Relaxed point defects in MgRhBi2 (P-3m1)

Each is one defect in a periodic cell, named by the atoms that it adds and removes. Nearby atoms may have rearranged, and its site needn't be the most stable one. Unless it was free, the lattice is the bulk crystal's, which may come from another functional.

One Mg vacancy (Bi24Mg11Rh12), relaxed in r2SCAN:
47
Lattice="8.9381 0 -5.5404 -4.469 7.7406 -5.5404 4.469 7.7406 5.5404" pbc="T T T"
Rh 4.469 7.741 -8.167
Bi 4.489 5.134 -7.142
Bi 2.202 9.026 -7.142
Bi 6.716 9.061 -7.142
Mg 6.713 3.798 -5.53
Mg 2.235 3.87 -5.54
Mg 4.469 7.741 -5.501
Mg -0.067 7.768 -5.53
Mg 6.761 11.656 -5.53
Bi 8.936 2.446 -3.912
Bi 4.421 2.555 -3.857
Bi 6.713 6.422 -3.889
Bi -2.349 6.519 -3.912
Bi 2.206 6.457 -3.889
Bi 4.489 10.343 -3.889
Bi 8.984 10.292 -3.857
Bi 0.002 10.375 -3.857
Bi 6.82 14.256 -3.912
Rh 4.469 0 -2.77
Rh 6.698 3.835 -2.781
Rh -2.235 3.87 -2.77
Rh 2.201 3.857 -2.76
Rh 4.469 7.741 -2.77
Rh 8.966 7.718 -2.76
Rh -0.028 7.763 -2.781
Rh 2.24 11.647 -2.76
Rh 6.737 11.624 -2.781
Bi 4.449 5.139 -1.652
Bi 8.936 5.107 -1.684
Bi -0.046 5.189 -1.684
Bi 6.732 9.024 -1.652
Bi 2.226 9.059 -1.652
Bi 4.517 12.926 -1.684
Bi 2.118 1.225 -1.629
Bi 11.287 8.962 -1.629
Bi 0.002 13.035 -1.629
Mg 2.177 3.826 -0.01
Mg 6.704 3.87 0
Mg 0 7.741 0
Mg 4.469 7.741 -0.039
Mg 9.006 7.713 -0.01
Mg 2.225 11.683 -0.01
Bi 2.222 6.42 1.601
Bi 6.736 6.455 1.601
Bi 4.449 10.347 1.601
Rh 4.469 7.741 2.627
Rh 2.235 3.87 2.77

One Rh vacancy (Bi24Mg12Rh11), relaxed in r2SCAN:
47
Lattice="8.9381 0 -5.5404 -4.469 7.7406 -5.5404 4.469 7.7406 5.5404" pbc="T T T"
Mg 4.469 7.741 -11.064
Rh 6.691 3.882 -8.311
Rh 0.017 7.746 -8.311
Rh 6.7 11.594 -8.311
Bi 4.468 5.186 -7.194
Bi 2.257 9.019 -7.194
Bi 6.682 9.017 -7.194
Mg 4.469 7.741 -5.558
Mg 6.704 3.87 -5.54
Mg 0 7.741 -5.54
Mg 6.704 11.611 -5.54
Bi 4.462 2.594 -3.916
Bi 8.939 2.554 -3.887
Bi 6.701 6.445 -3.894
Bi -2.257 6.463 -3.887
Bi 2.232 6.456 -3.894
Bi 0.016 10.32 -3.916
Bi 4.475 10.321 -3.894
Bi 8.93 10.307 -3.916
Bi 6.725 14.205 -3.887
Rh 2.235 3.87 -2.77
Rh 6.716 3.858 -2.77
Rh -0.017 7.736 -2.77
Rh 4.469 7.741 -2.768
Rh 8.938 7.741 -2.77
Rh 2.235 11.611 -2.77
Rh 6.708 11.628 -2.77
Bi 2.237 1.285 -1.647
Bi 0.008 5.147 -1.624
Bi 4.477 5.155 -1.643
Bi 8.946 5.174 -1.624
Bi 2.226 9.027 -1.643
Bi 6.704 9.04 -1.643
Bi 11.176 9.036 -1.647
Bi -0.006 12.901 -1.647
Bi 4.453 12.901 -1.624
Mg 2.235 3.872 0.003
Mg 6.702 3.872 -0.003
Mg 0.002 7.741 -0.003
Mg 4.469 7.741 0
Mg 8.936 7.74 0.003
Mg 2.236 11.61 0.003
Mg 6.703 11.609 -0.003
Bi 2.234 6.441 1.643
Bi 6.712 6.454 1.643
Bi 4.461 10.326 1.643
Rh 4.469 7.741 2.768

One Bi vacancy (Bi23Mg12Rh12), relaxed in r2SCAN:
47
Lattice="8.9381 0 -5.5404 -4.469 7.7406 -5.5404 4.469 7.7406 5.5404" pbc="T T T"
Rh 4.477 7.64 -8.304
Bi 2.314 9.074 -7.354
Bi 6.627 9.078 -7.354
Bi 4.513 5.116 -7.167
Mg 0.135 7.816 -5.579
Mg 8.805 7.819 -5.579
Mg 8.932 0.156 -5.463
Mg 6.842 3.798 -5.463
Mg 4.462 7.78 -5.549
Mg 2.272 11.597 -5.549
Mg 6.673 11.585 -5.549
Bi 4.464 2.556 -3.943
Bi 2.252 6.443 -3.902
Bi -2.211 6.458 -3.943
Bi 6.688 6.451 -3.893
Bi 0.009 10.334 -3.893
Bi 4.469 10.321 -3.864
Bi 8.936 10.34 -3.902
Bi 6.711 14.177 -3.893
Rh -2.226 3.866 -2.761
Rh 2.227 3.865 -2.761
Rh 6.612 3.914 -2.764
Rh 0.008 7.727 -2.783
Rh 4.465 7.731 -2.753
Rh 8.946 7.754 -2.783
Rh 2.228 11.619 -2.753
Rh 6.714 11.612 -2.753
Bi 8.935 5.07 -1.814
Bi 2.235 1.285 -1.627
Bi 4.409 5.145 -1.627
Bi 0.005 5.163 -1.627
Bi 2.222 9.022 -1.634
Bi 6.718 9.024 -1.634
Bi 11.168 9.033 -1.627
Bi 4.468 12.917 -1.634
Bi 0.016 12.961 -1.627
Mg 8.936 7.586 -0.039
Mg 4.481 7.765 0.006
Mg 2.25 11.588 0.006
Mg 6.676 11.609 0.006
Mg 2.102 3.787 0.078
Bi 6.688 6.439 1.639
Bi 2.216 6.467 1.598
Bi 4.469 10.321 1.656
Rh 2.318 3.927 2.777
Rh 8.923 7.74 2.757
Rh 4.468 7.75 2.78
